Relaxed structures: P63/mcm Sc5Si3(10-10) on Ia-3 Sc2O3(110)

3 cells of Sc5Si3(10-10) on 2 of Sc2O3(110), with [1-213] along [001]; the film is strained by +1.9% and −2.5% in the plane and +0.0% along its normal. The learned potential PET-MAD placed the film on the substrate, for up to three pairs of terminations. DFT then relaxed up to 6 Å on each side of the interface, with the rest of the substrate held and the rest of the film rigid, and the same atoms of each slab alone.

The interface (144 O, 156 Sc and 36 Si atoms), relaxed in r2SCAN+rVV10:
336
Lattice="5.6819 8.0354 0 -11.3638 8.0354 0 0 0 48" pbc="T T F"
O -3.457 3.939 7.389
O -6.298 11.974 7.389
O -0.845 1.969 7.47
O -3.686 10.005 7.47
Sc 1.154 2.233 7.643
O -5.919 6.439 7.604
O 2.603 6.439 7.604
O -8.202 9.745 7.622
O 0.32 9.745 7.622
Sc -1.688 10.268 7.643
Sc -1.477 3.997 7.812
Sc -7.118 8.003 7.825
Sc 1.405 8.003 7.825
Sc -4.318 12.033 7.812
O 0.702 4.106 7.951
Sc -4.03 5.791 7.977
O -1.932 6.009 7.972
O -2.139 12.142 7.951
Sc -6.871 13.826 7.977
O -4.773 14.044 7.972
Sc -6.973 10.88 8.982
Sc 1.55 10.88 8.982
O -8.107 7.025 9.217
O 0.416 7.025 9.217
Sc -6.882 5.304 9.292
Sc 1.641 5.304 9.292
O -6.138 8.913 9.275
O 2.385 8.913 9.275
O -10.431 9.222 9.298
O -1.908 9.222 9.298
Sc -1.226 1.265 9.375
Sc -4.067 9.301 9.375
O -4.878 4.728 9.521
O -3.774 7.262 9.535
O 4.749 7.262 9.535
O -7.719 12.763 9.521
O -2.062 3.25 9.579
Sc -1.66 7.117 9.625
O -4.903 11.286 9.579
Sc -4.501 15.153 9.625
O 0.826 4.019 10.782
O -2.015 12.054 10.782
Sc -7.327 8.178 10.918
Sc 1.195 8.178 10.918
O -7.861 10.264 10.856
O 0.662 10.264 10.856
O -2.176 5.679 11.066
Sc -4.273 6.023 11.14
Sc 4.25 6.023 11.14
O -5.017 13.715 11.066
Sc 1.421 2.01 11.156
O -6.356 6.352 11.18
O 2.167 6.352 11.18
Sc -1.42 10.045 11.156
O -0.673 1.783 11.381
Sc -1.213 3.865 11.379
O -3.514 9.818 11.381
Sc -4.054 11.9 11.379
O -9.325 8.019 11.451
O -0.803 8.019 11.451
Sc -6.9 4.879 12.603
Sc 1.623 4.879 12.603
O -3.659 7.308 12.687
O 4.864 7.308 12.687
O -6.5 8.759 12.693
O 2.023 8.759 12.693
O -4.743 4.787 12.761
O -7.584 12.823 12.761
O -2.428 3.15 12.941
Sc -1.623 6.744 12.851
Sc -7.305 10.762 12.851
Sc 1.218 10.762 12.851
O -5.269 11.186 12.941
Sc -4.464 14.78 12.851
O 1.902 2.818 13.009
O -0.413 5.013 13.015
O -0.939 10.853 13.009
O -3.254 13.048 13.015
Sc -1.623 1.148 13.099
Sc -4.464 9.183 13.099
O -6.621 5.987 14.342
O 1.902 5.987 14.342
Sc -4.464 6.17 14.342
Sc 4.059 6.17 14.342
O -9.194 7.935 14.269
O -0.671 7.935 14.269
O -0.413 2.155 14.517
O -3.254 10.191 14.517
Sc -1.421 4.018 14.591
Sc -7.102 8.035 14.591
Sc 1.42 8.035 14.591
Sc -4.261 12.053 14.591
O -2.428 5.88 14.665
O -5.269 13.916 14.665
Sc -9.741 9.901 14.839
Sc -1.218 9.901 14.839
O -7.584 10.084 14.839
O 0.939 10.084 14.839
O -5.011 8.136 14.913
O 3.512 8.136 14.913
Sc -9.741 6.888 16.082
Sc -1.218 6.888 16.082
O -2.428 3.023 16.167
O -0.413 4.885 16.241
O -4.743 5.217 16.172
O -5.269 11.058 16.167
O -3.254 12.921 16.241
O -7.584 13.253 16.172
Sc -1.218 1.291 16.331
Sc -6.9 5.309 16.331
Sc 1.623 5.309 16.331
Sc -4.059 9.327 16.331
O 1.902 3.248 16.42
O -0.939 11.283 16.42
O -7.705 7.311 16.489
O 0.818 7.311 16.489
O -10.546 8.762 16.494
O -2.023 8.762 16.494
Sc -4.464 3.157 16.579
Sc -7.305 11.192 16.579
O -4.864 8.032 17.748
O 3.659 8.032 17.748
Sc -1.623 4.161 17.822
O -2.17 6.255 17.822
Sc -4.464 12.197 17.822
O -5.011 14.29 17.822
O -7.852 9.715 17.997
O 0.671 9.715 17.997
Sc 1.42 2.009 18.07
O -0.671 2.338 18.144
Sc -4.261 6.027 18.07
Sc 4.261 6.027 18.07
Sc -1.421 10.044 18.07
O -3.512 10.374 18.144
O -6.353 5.798 18.319
O 2.17 5.798 18.319
Sc -6.9 7.892 18.319
Sc 1.623 7.892 18.319
O -3.659 4.021 18.392
O -6.5 12.056 18.392
Sc -1.218 0.861 19.562
O 2.023 3.291 19.646
Sc -4.059 8.896 19.562
O -0.818 11.326 19.646
O -0.818 4.742 19.651
O -10.425 8.805 19.72
O -1.902 8.805 19.72
O -3.659 12.777 19.651
Sc -1.623 6.744 19.81
Sc -7.305 10.762 19.81
Sc 1.218 10.762 19.81
Sc -4.464 14.78 19.81
O -8.11 7.168 19.9
O 0.413 7.168 19.9
O -3.78 6.836 19.968
O 4.743 6.836 19.968
O -6.095 9.03 19.974
O 2.428 9.03 19.974
Sc -7.305 5.165 20.058
Sc 1.218 5.165 20.058
O -3.512 3.917 21.228
O -6.353 11.952 21.228
O -0.939 1.969 21.301
Sc 1.218 2.152 21.301
O -3.78 10.005 21.301
Sc -1.623 10.188 21.301
Sc -1.421 4.018 21.55
O -6.095 6.173 21.476
O 2.428 6.173 21.476
Sc -7.102 8.035 21.55
Sc 1.42 8.035 21.55
Sc -4.261 12.053 21.55
O -8.11 9.898 21.623
O 0.413 9.898 21.623
Sc -4.059 5.883 21.798
O -1.902 6.066 21.798
Sc -6.9 13.919 21.798
O -4.743 14.101 21.798
O 0.671 4.119 21.872
O -2.17 12.154 21.872
Sc -6.883 10.904 23.018
Sc -4.062 2.875 23.067
O 0.396 7.018 23.131
O -8.088 7.062 23.122
O -1.897 9.152 23.092
O -10.445 9.276 23.113
O -6.095 8.904 23.218
O 2.419 8.896 23.199
Sc -4.053 9.287 23.238
Sc -1.236 1.311 23.268
Sc -6.868 5.328 23.276
Sc 1.619 5.295 23.281
O 4.74 7.286 23.344
O -3.792 7.224 23.43
O -4.849 11.317 23.364
O -7.694 12.769 23.426
O -2.029 3.312 23.478
O -4.872 4.742 23.487
Sc -10.133 7.236 23.451
Sc -1.661 7.117 23.568
O 0.75 4.065 24.748
O -7.921 10.295 24.702
O -1.946 12.016 24.65
Sc 1.209 8.101 24.765
Sc -7.307 8.214 24.804
O 0.655 10.167 24.779
O -4.93 13.789 24.802
Sc 1.381 2.051 25.028
O 2.208 6.34 25.03
Sc -1.444 9.985 25
Sc -7.069 14.041 24.977
O -2.26 5.672 25.09
O -6.382 6.384 25.14
Sc -4.033 11.986 25.117
O -0.675 1.757 25.242
Sc -4.317 6.013 25.194
O -3.493 9.835 25.156
O -9.312 8.111 25.277
Sc -1.288 3.856 25.422
O -0.844 7.98 25.38
O -5.426 11.264 26.285
Sc -1.264 12.831 26.42
Sc 1.603 4.923 26.497
O 5.003 7.137 26.566
Sc -7.369 10.944 26.579
O -7.652 12.92 26.636
Sc -4.33 14.815 26.565
O -4.88 4.591 26.71
O -3.811 7.412 26.739
O 2.038 8.526 26.691
O -6.642 8.921 26.744
Sc -4.646 9.471 26.747
O -2.508 2.91 26.849
Sc -1.694 6.814 26.802
Sc 4.094 8.947 26.835
Sc 1.082 10.479 26.771
O 1.838 2.875 26.913
O -1.098 10.724 26.91
O -3.229 13.102 26.854
O -0.422 5.087 27.019
Sc -6.727 13.916 28.286
Sc 1.914 7.733 28.647
Sc -7.193 8.879 28.746
Sc -5.04 4.664 28.8
Sc -4.138 7.596 28.791
Sc -1.738 10.381 28.837
Sc 1.284 2.448 28.857
Sc -2.386 2.958 28.895
Sc -3.355 12.93 28.949
Sc -0.212 5.127 29.09
Si -4.648 10.359 29.513
Sc -9.932 7.624 29.617
Si 4.488 8.503 29.552
Si 0.855 10.055 29.65
Si 2.437 4.952 29.651
Si -6.75 6.498 29.689
Si -2.761 5.567 29.799
Sc -0.988 7.798 29.827
Sc -6.819 11.656 31.049
Si -1.046 12.413 31.046
Si 1.088 6.657 31.092
Si -3.161 8.83 31.055
Si -8.598 9.553 31.086
Si -4.956 13.668 31.12
Si -1.028 3.16 31.168
Sc 3.807 6.442 31.509
Sc -3.863 3.733 31.645
Sc -4.711 6.413 31.59
Sc -5.856 9.009 31.628
Sc 2.618 9.059 31.561
Sc 1.345 3.994 32.118
Sc -8.219 6.675 32.117
Sc -3.458 11.434 32.052
Sc 0.321 0.799 32.152
Sc -1.398 5.96 32.23
Sc -0.679 9.572 32.154
Sc -1.491 3.061 33.794
Si 3.322 4.769 33.794
Si -3.552 5.34 33.795
Sc 1.264 7.041 33.795
Si -6.148 7.448 33.794
Si 4.024 8.018 33.795
Sc -3.385 8.418 33.794
Sc -8.206 9.72 33.795
Si 1.428 10.126 33.794
Si -5.446 10.696 33.795
Sc -0.63 12.398 33.795
Sc -5.279 13.775 33.794
Sc 0.391 0.71 35.45
Sc -1.503 6.067 35.45
Sc -3.397 11.424 35.45
Sc 1.278 4.032 35.45
Sc -8.192 6.71 35.45
Sc -0.616 9.389 35.45
Sc -3.901 3.715 36.063
Sc -4.849 6.391 36.057
Sc 3.675 6.393 36.063
Sc -5.795 9.072 36.063
Sc 2.727 9.07 36.057
Sc -6.743 11.748 36.057
Si -1.13 3.183 36.439
Si 0.905 6.917 36.439
Si -3.024 8.54 36.439
Si -8.565 9.596 36.439
Si -0.989 12.274 36.439
Si -4.918 13.896 36.439
Si 2.686 4.533 37.99
Si -2.909 5.568 37.995
Si -6.784 7.212 37.99
Si 4.667 8.246 37.995
Si 0.792 9.89 37.99
Si -4.803 10.925 37.995
Sc 0.833 2.373 38.301
Sc -0.118 5.051 38.299
Sc -9.588 7.73 38.299
Sc -1.061 7.729 38.301
Sc -2.012 10.408 38.299
Sc -2.955 13.086 38.301
Sc -2.497 2.701 38.898
Sc -5.305 4.72 38.897
Sc 2.271 7.398 38.897
Sc -4.391 8.058 38.898
Sc -7.199 10.077 38.897
Sc -6.284 13.415 38.898
Si -0.578 3.38 40.502
Si 0.351 6.721 40.502
Si -2.472 8.737 40.502
Si -9.119 9.4 40.502
Si -1.543 12.078 40.502
Si -4.366 14.094 40.502
Sc -0.302 0.474 40.621
Sc 1.965 4.289 40.619
Sc -2.196 5.83 40.621
Sc -7.505 6.967 40.619
Sc 0.071 9.646 40.619
Sc -4.09 11.187 40.621

The strained slab of P63/mcm Sc5Si3(10-10) alone (60 Sc and 36 Si atoms), relaxed in r2SCAN+rVV10:
96
Lattice="5.6819 8.0354 0 -11.3638 8.0354 0 0 0 25.6" pbc="T T F"
Sc -2.391 2.777 6.891
Sc -5.358 4.736 6.89
Sc 2.218 7.414 6.891
Sc -4.285 8.135 6.891
Sc -7.252 10.093 6.891
Sc -6.179 13.492 6.891
Sc 0.86 2.417 7.385
Sc -0.087 5.095 7.385
Sc -9.555 7.774 7.384
Sc -1.034 7.774 7.387
Sc -1.98 10.453 7.384
Sc -2.929 13.131 7.387
Si 2.722 4.58 7.538
Si -2.894 5.611 7.537
Si -6.748 7.258 7.537
Si 4.682 8.289 7.537
Si 0.828 9.937 7.537
Si -4.788 10.968 7.537
Si -1.081 3.239 9.227
Si 0.908 6.953 9.227
Si -2.975 8.596 9.227
Si -8.563 9.633 9.227
Si -0.986 12.311 9.227
Si -4.869 13.954 9.227
Sc -3.875 3.757 9.568
Sc -4.821 6.436 9.579
Sc 3.701 6.436 9.568
Sc -5.769 9.114 9.568
Sc 2.755 9.114 9.579
Sc -6.715 11.793 9.579
Sc 0.408 0.752 10.209
Sc 1.313 4.083 10.209
Sc -1.486 6.109 10.21
Sc -8.157 6.762 10.209
Sc -0.581 9.44 10.209
Sc -3.38 11.466 10.21
Sc -1.463 3.104 11.874
Si 3.349 4.813 11.874
Si -3.525 5.383 11.875
Sc 1.291 7.084 11.875
Si -6.12 7.492 11.874
Si 4.051 8.062 11.875
Sc -3.357 8.461 11.874
Sc -8.179 9.763 11.875
Si 1.455 10.17 11.874
Si -5.419 10.74 11.875
Sc -0.603 12.441 11.875
Sc -5.251 13.818 11.874
Sc 0.418 0.754 13.53
Sc 1.305 4.075 13.531
Sc -1.476 6.111 13.53
Sc -8.165 6.754 13.531
Sc -0.589 9.432 13.531
Sc -3.37 11.468 13.53
Sc -3.874 3.759 14.144
Sc -4.822 6.435 14.138
Sc 3.702 6.437 14.144
Sc -5.768 9.116 14.144
Sc 2.754 9.113 14.138
Sc -6.716 11.792 14.138
Si -1.102 3.226 14.519
Si 0.933 6.961 14.52
Si -2.996 8.583 14.519
Si -8.537 9.639 14.52
Si -0.961 12.318 14.52
Si -4.89 13.94 14.519
Si 2.713 4.577 16.07
Si -2.882 5.611 16.076
Si -6.757 7.255 16.07
Si 4.694 8.29 16.076
Si 0.819 9.934 16.07
Si -4.776 10.968 16.076
Sc 0.86 2.416 16.382
Sc -0.091 5.095 16.379
Sc -9.56 7.773 16.379
Sc -1.034 7.773 16.382
Sc -1.984 10.452 16.379
Sc -2.928 13.13 16.382
Sc -2.469 2.745 16.978
Sc -5.278 4.763 16.977
Sc 2.298 7.442 16.977
Sc -4.363 8.102 16.978
Sc -7.172 10.12 16.977
Sc -6.257 13.459 16.978
Si -0.551 3.424 18.582
Si 0.378 6.765 18.582
Si -2.445 8.78 18.582
Si -9.092 9.444 18.582
Si -1.516 12.122 18.582
Si -4.339 14.137 18.582
Sc -0.274 0.517 18.702
Sc 1.993 4.332 18.699
Sc -2.168 5.874 18.702
Sc -7.477 7.011 18.699
Sc 0.099 9.689 18.699
Sc -4.062 11.231 18.702

The interface (144 O, 156 Sc and 36 Si atoms), relaxed in r2SCAN+rVV10:
336
Lattice="5.6819 8.0354 0 -11.3638 8.0354 0 0 0 46.08" pbc="T T F"
O 0.885 1.275 6.518
O -8.208 6.831 6.513
O 0.315 6.831 6.513
O -1.956 9.31 6.518
Sc -3.897 2.942 6.634
O -6.112 9.026 6.603
O 2.411 9.026 6.603
Sc -6.738 10.978 6.634
O -4.955 4.7 6.676
O -7.796 12.736 6.676
Sc -1.196 1.28 6.819
O -1.998 3.292 6.831
Sc -6.881 5.369 6.796
Sc 1.642 5.369 6.796
Sc -4.037 9.315 6.819
O -4.838 11.327 6.831
O -3.697 7.355 6.875
O 4.826 7.355 6.875
Sc -10.138 7.319 6.963
Sc -1.615 7.319 6.963
O 0.819 4.048 7.998
Sc -7.284 8.191 8.017
Sc 1.239 8.191 8.017
O -2.022 12.084 7.998
O -7.834 10.309 8.157
O 0.689 10.309 8.157
Sc 1.431 2.044 8.321
O -2.148 5.714 8.307
Sc -4.203 6.022 8.257
Sc -1.41 10.079 8.321
O -4.989 13.749 8.307
Sc -7.044 14.057 8.257
O -6.322 6.366 8.424
O 2.201 6.366 8.424
Sc -1.215 3.912 8.618
Sc -4.056 11.947 8.618
O -0.637 1.825 8.686
O -9.348 8.085 8.677
O -0.825 8.085 8.677
O -3.478 9.86 8.686
Sc -6.876 4.875 9.889
Sc 1.647 4.875 9.889
O -3.662 7.302 9.936
O 4.861 7.302 9.936
O -6.51 8.752 9.919
O 2.013 8.752 9.919
O -4.745 4.79 10.006
O -7.586 12.826 10.006
Sc -1.639 6.75 10.107
Sc -7.302 10.771 10.132
Sc 1.221 10.771 10.132
Sc -4.48 14.786 10.107
O -2.433 3.157 10.189
O -5.274 11.193 10.189
O 1.902 2.85 10.265
O -0.4 5.02 10.264
O -0.94 10.886 10.265
O -3.241 13.055 10.264
Sc -4.477 9.169 10.356
Sc 4.046 9.169 10.356
O -9.194 7.935 11.501
O -0.671 7.935 11.501
O -6.621 5.987 11.575
O 1.902 5.987 11.575
Sc -4.464 6.17 11.575
Sc 4.059 6.17 11.575
O -0.413 2.155 11.749
O -3.254 10.191 11.749
Sc -1.421 4.018 11.823
Sc -7.102 8.035 11.823
Sc 1.42 8.035 11.823
Sc -4.261 12.053 11.823
O -2.428 5.88 11.897
O -5.269 13.916 11.897
O -5.011 8.136 12.145
O 3.512 8.136 12.145
Sc -9.741 9.901 12.071
Sc -1.218 9.901 12.071
O -7.584 10.084 12.071
O 0.939 10.084 12.071
Sc -9.741 6.888 13.314
Sc -1.218 6.888 13.314
O -2.428 3.023 13.399
O -4.743 5.217 13.404
O -5.269 11.058 13.399
O -7.584 13.253 13.404
O -0.413 4.885 13.473
O -3.254 12.921 13.473
Sc -1.218 1.291 13.563
Sc -6.9 5.309 13.563
Sc 1.623 5.309 13.563
Sc -4.059 9.327 13.563
O 1.902 3.248 13.653
O -7.705 7.311 13.721
O 0.818 7.311 13.721
O -10.546 8.762 13.726
O -2.023 8.762 13.726
O -0.939 11.283 13.653
Sc -4.464 3.157 13.811
Sc -7.305 11.192 13.811
O -4.864 8.032 14.98
O 3.659 8.032 14.98
Sc -1.623 4.161 15.054
O -2.17 6.255 15.054
Sc -4.464 12.197 15.054
O -5.011 14.29 15.054
O -7.852 9.715 15.229
O 0.671 9.715 15.229
Sc 1.42 2.009 15.302
Sc -4.261 6.027 15.302
Sc 4.261 6.027 15.302
Sc -1.421 10.044 15.302
O -0.671 2.338 15.376
O -3.512 10.374 15.376
O -3.659 4.021 15.624
O -6.353 5.798 15.551
O 2.17 5.798 15.551
Sc -6.9 7.892 15.551
Sc 1.623 7.892 15.551
O -6.5 12.056 15.624
Sc -1.218 0.861 16.794
Sc -4.059 8.896 16.794
O 2.023 3.291 16.878
O -0.818 4.742 16.884
O -0.818 11.326 16.878
O -3.659 12.777 16.884
Sc -1.623 6.744 17.042
O -10.425 8.805 16.952
O -1.902 8.805 16.952
Sc -7.305 10.762 17.042
Sc 1.218 10.762 17.042
Sc -4.464 14.78 17.042
O -8.11 7.168 17.132
O 0.413 7.168 17.132
O -3.78 6.836 17.201
O 4.743 6.836 17.201
O -6.095 9.03 17.206
O 2.428 9.03 17.206
Sc -7.305 5.165 17.29
Sc 1.218 5.165 17.29
O -0.939 1.969 18.534
Sc 1.218 2.152 18.534
O -3.512 3.917 18.46
O -3.78 10.005 18.534
Sc -1.623 10.188 18.534
O -6.353 11.952 18.46
O -6.095 6.173 18.708
O 2.428 6.173 18.708
Sc -1.421 4.018 18.782
Sc -7.102 8.035 18.782
Sc 1.42 8.035 18.782
Sc -4.261 12.053 18.782
O -8.11 9.898 18.855
O 0.413 9.898 18.855
Sc -4.059 5.883 19.03
O -1.902 6.066 19.03
Sc -6.9 13.919 19.03
O -4.743 14.101 19.03
O 0.671 4.119 19.104
O -2.17 12.154 19.104
Sc -4.059 2.87 20.273
Sc -6.9 10.905 20.273
O -8.11 7.04 20.358
O 0.413 7.04 20.358
O -6.095 8.903 20.432
O 2.428 8.903 20.432
O -10.425 9.235 20.363
O -1.902 9.235 20.363
Sc -1.218 1.291 20.522
Sc -6.9 5.309 20.522
Sc 1.623 5.309 20.522
Sc -4.059 9.327 20.522
O -3.78 7.266 20.611
O 4.743 7.266 20.611
O -2.023 3.294 20.68
O -4.864 4.745 20.685
O -4.864 11.329 20.68
O -7.705 12.78 20.685
Sc -10.146 7.174 20.77
Sc -1.623 7.174 20.77
O 0.803 4.001 21.938
O -2.017 12.093 21.937
Sc -7.319 8.185 22.005
Sc 1.218 8.178 22.001
O -7.871 10.26 21.998
O 0.682 10.272 21.987
O -2.151 5.689 22.152
Sc -4.252 6.023 22.22
Sc -1.402 10.076 22.21
O -5.022 13.762 22.22
Sc 1.404 1.991 22.268
Sc 4.25 6.031 22.251
O 2.152 6.345 22.34
O -6.344 6.375 22.332
O -0.69 1.74 22.536
Sc -1.221 3.839 22.484
O -3.471 9.862 22.458
Sc -4.046 11.953 22.47
O -0.811 8.063 22.57
O -9.354 8.027 22.656
O -3.638 7.339 23.723
Sc 1.572 4.845 23.769
Sc -6.855 4.918 23.76
O 1.977 8.729 23.835
O -6.463 8.785 23.79
O -7.66 12.8 23.85
O -4.721 4.806 23.851
Sc -1.63 6.755 23.946
O 4.841 7.269 23.919
O -2.44 3.112 24.047
Sc -7.285 10.773 24.001
Sc 1.222 10.771 23.98
O -5.227 11.222 24.023
O 1.876 2.796 24.146
O -0.461 4.987 24.144
O -0.916 10.914 24.076
Sc -4.473 14.777 24.114
Sc -4.422 9.234 24.171
O -3.209 13.125 24.168
Sc 3.994 9.131 24.344
Sc 3.946 6.079 25.403
Sc -4.401 6.249 25.37
O -0.852 7.952 25.458
Sc -1.535 4.051 25.62
O 1.74 5.875 25.613
O -6.479 5.957 25.609
O -3.275 10.19 25.617
O -2.466 5.881 25.667
O -9.1 7.793 25.651
Sc 1.237 7.973 25.678
Sc -6.931 8.06 25.666
Sc -4.109 12.043 25.65
O -0.562 2.088 25.775
Sc -1.228 9.928 25.816
O -5.463 13.614 25.825
O -4.88 8.191 25.901
Sc -9.808 9.793 25.866
O -7.556 10.069 25.919
O 0.981 10.062 25.917
O 3.328 7.97 26.078
Sc -1.858 7.127 27.276
Sc -6.348 5.119 27.546
Sc 0.81 5.218 27.499
Sc -4.129 9.37 27.477
Sc -8.899 7.2 27.698
Sc -1.032 2.058 27.887
Sc -7.094 10.373 27.884
Sc 1.443 10.529 27.852
Sc -5.656 13.326 27.896
Sc 3.158 7.355 28.016
Si -2.189 4.542 28.503
Si -3.124 12.532 28.485
Si -6.205 7.752 28.609
Si 0.464 7.808 28.555
Si 3.153 4.722 28.702
Sc -1.399 10.221 28.731
Si -5.569 15.869 28.811
Sc 1.606 2.292 28.922
Si -0.205 3.889 29.998
Sc -4.155 6.171 30.012
Si -2.924 8.559 30.042
Si -8.095 8.545 30.052
Si 0.242 11.827 30.065
Si 2.923 8.774 30.171
Si -5.568 11.827 30.164
Sc 1.563 6.083 30.53
Sc -1.279 6.371 30.477
Sc -7.017 6.051 30.552
Sc -4.161 14.318 30.565
Sc 4.389 6.258 30.682
Sc -5.527 9.205 31.021
Sc -2.766 3.257 31.067
Sc 0.221 9.248 31.128
Sc -2.862 11.2 31.133
Sc -0.039 1.285 31.202
Sc -8.187 11.185 31.195
Sc -5.572 4.166 32.78
Sc 0.11 4.166 32.78
Si -2.718 5.349 32.779
Si 2.964 5.349 32.779
Si -5.571 7.094 32.78
Si 0.111 7.094 32.78
Sc -8.406 8.277 32.779
Sc -2.724 8.277 32.779
Sc 2.957 8.277 32.779
Sc -5.572 12.201 32.78
Si -2.718 13.384 32.779
Si -5.571 15.129 32.78
Sc 0.114 1.232 34.435
Sc -2.732 3.176 34.435
Sc -5.568 9.268 34.435
Sc 0.114 9.268 34.435
Sc -8.414 11.211 34.435
Sc -2.732 11.211 34.435
Sc -6.986 6.223 35.048
Sc -4.147 6.221 35.043
Sc -1.304 6.223 35.048
Sc 1.535 6.221 35.043
Sc 4.378 6.223 35.048
Sc -4.147 14.257 35.043
Si 0.113 3.786 35.424
Si -8.412 8.658 35.424
Si -2.73 8.658 35.424
Si 2.952 8.658 35.424
Si -5.569 11.822 35.424
Si 0.113 11.822 35.424
Si -2.728 4.67 36.975
Si 2.954 4.67 36.975
Si -5.57 7.776 36.98
Si 0.112 7.776 36.98
Si -2.728 12.706 36.975
Si -5.57 15.811 36.98
Sc -1.306 2.2 37.284
Sc 1.534 2.203 37.286
Sc -6.987 10.235 37.284
Sc -4.148 10.239 37.286
Sc -1.305 10.235 37.284
Sc 1.534 10.239 37.286
Sc -5.571 5.234 37.882
Sc 0.111 5.234 37.882
Sc -8.41 7.209 37.883
Sc -2.728 7.209 37.883
Sc 2.954 7.209 37.883
Sc -5.571 13.269 37.882
Si 0.113 3.198 39.487
Si -8.41 9.244 39.487
Si -2.728 9.244 39.487
Si 2.954 9.244 39.487
Si -5.569 11.234 39.487
Si 0.113 11.234 39.487
Sc 0.122 0.501 39.606
Sc -2.719 3.91 39.604
Sc -5.56 8.536 39.606
Sc 0.122 8.536 39.606
Sc -8.401 11.945 39.604
Sc -2.719 11.945 39.604
